Relaxed structures from a DFT study of the aqueous cleavage of the Si-N bond of Si(OH)-NH at a corner of the cage Si4(NH)6, whose other corners bear H (a cluster model of silicon nitride) by HF with H3O⁺; 3 further explicit waters, its parts already together

They can include metastable forms and fragments. Learned potentials proposed many of the starting structures.

The reactants' complex (1 F, 20 H, 6 N, 5 O and 4 Si atoms, charge +1, singlet), relaxed in B3LYP-D4 in a continuum of water:
36
pbc="F F F"
O 0.922 0.116 2.515
Si -0.116 -0.197 1.342
N 0.35 -1.467 0.266
Si -0.854 -1.992 -0.903
N -1.342 -0.535 -1.733
Si -1.984 0.757 -0.734
N -3.303 0.057 0.158
Si -3.002 -1.389 1.019
N -2.255 -2.527 -0.011
N -1.621 -0.87 2.194
N -0.731 1.1 0.421
F 0.947 2.831 -1.724
O 0.95 0.728 -2.878
O 2.666 -0.579 -1.223
O 3.22 1.985 -0.296
O 2.864 1.801 2.357
H 1.681 0.792 2.455
H 0.801 -2.26 0.735
H -0.341 -3.044 -1.788
H -1.942 -0.751 -2.538
H -2.38 1.937 -1.512
H -3.956 0.712 0.595
H -4.099 -1.889 1.851
H -2.304 -3.511 0.264
H -1.978 -0.169 2.861
H -0.038 1.794 0.121
H 0.938 1.932 -2.251
H -1.34 -1.673 2.778
H 1.677 0.224 -2.433
H 0.128 0.256 -2.581
H 1.934 -0.957 -0.678
H 3.271 -1.312 -1.414
H 3.132 1.053 -0.599
H 2.467 2.437 -0.725
H 3.01 1.937 1.379
H 2.625 2.672 2.71

The products' complex (1 F, 20 H, 6 N, 5 O and 4 Si atoms, charge +1, singlet), relaxed in B3LYP-D4 in a continuum of water:
36
pbc="F F F"
O -3.16 -0.993 -0.063
Si -2.451 0.161 0.828
N -1.755 1.447 -0.069
Si -0.405 2.394 0.506
N -0.354 2.136 2.215
Si -0.009 0.514 2.703
N 1.591 0.168 2.124
Si 2.231 0.753 0.655
N 1.103 1.786 -0.105
N 2.458 -0.668 -0.492
N -1.235 -0.433 1.887
F -3.715 0.718 1.68
O -0.82 0.193 -2.667
O -1.591 -2.329 -1.798
O 1.868 0.136 -3.115
O 0.276 -2.392 0.162
H -2.631 -1.51 -0.726
H -2.41 1.955 -0.67
H -0.599 3.798 0.109
H 0.163 2.848 2.738
H -0.046 0.273 4.154
H 2.175 -0.469 2.668
H 3.601 1.281 0.768
H 1.3 1.978 -1.09
H 1.72 -1.388 -0.323
H 2.159 1.033 -3.339
H -1.038 0.625 -1.816
H -1.09 -0.74 -2.524
H -0.192 -1.785 0.776
H 3.368 -1.134 -0.387
H -0.869 -2.558 -1.161
H -1.876 -3.156 -2.214
H 0.887 0.206 -2.978
H -1.495 -1.293 2.38
H 0.478 -3.183 0.684
H 2.364 -0.373 -1.498

An intermediate (1 F, 20 H, 6 N, 5 O and 4 Si atoms, charge +1, singlet), relaxed in B3LYP-D4 in a continuum of water:
36
pbc="F F F"
O -3.69 -0.582 1.5
Si -2.13 -0.193 1.087
N -1.71 0.501 -0.456
Si -0.383 -0.035 -1.388
N 0.992 -0.254 -0.165
Si 0.636 -1.44 1.207
N 0.285 -2.911 0.395
Si -0.944 -2.849 -0.813
N -0.645 -1.622 -1.987
N -2.275 -2.111 0.11
N -0.754 -0.802 1.967
F -2.2 1.299 1.916
O 3.262 -0.483 -1.878
O -0.697 3.537 1.333
O 1.667 2.351 0.742
O 3.09 2.257 -1.641
H -4.134 0.089 2.041
H -1.868 1.509 -0.505
H 0.063 0.927 -2.4
H 1.85 -0.537 -0.694
H 1.816 -1.499 2.076
H 1.031 -3.602 0.307
H -1.226 -4.16 -1.412
H -0.199 -1.883 -2.867
H -2.567 -2.718 0.884
H -0.553 -0.266 2.814
H 2.219 2.434 1.534
H -3.107 -1.984 -0.476
H 4.106 -0.782 -1.51
H 3.298 0.505 -1.844
H -1.109 3.987 0.579
H -1.288 2.783 1.532
H 0.824 2.835 0.946
H 1.231 0.681 0.244
H 2.553 2.378 -0.825
H 2.557 2.64 -2.354
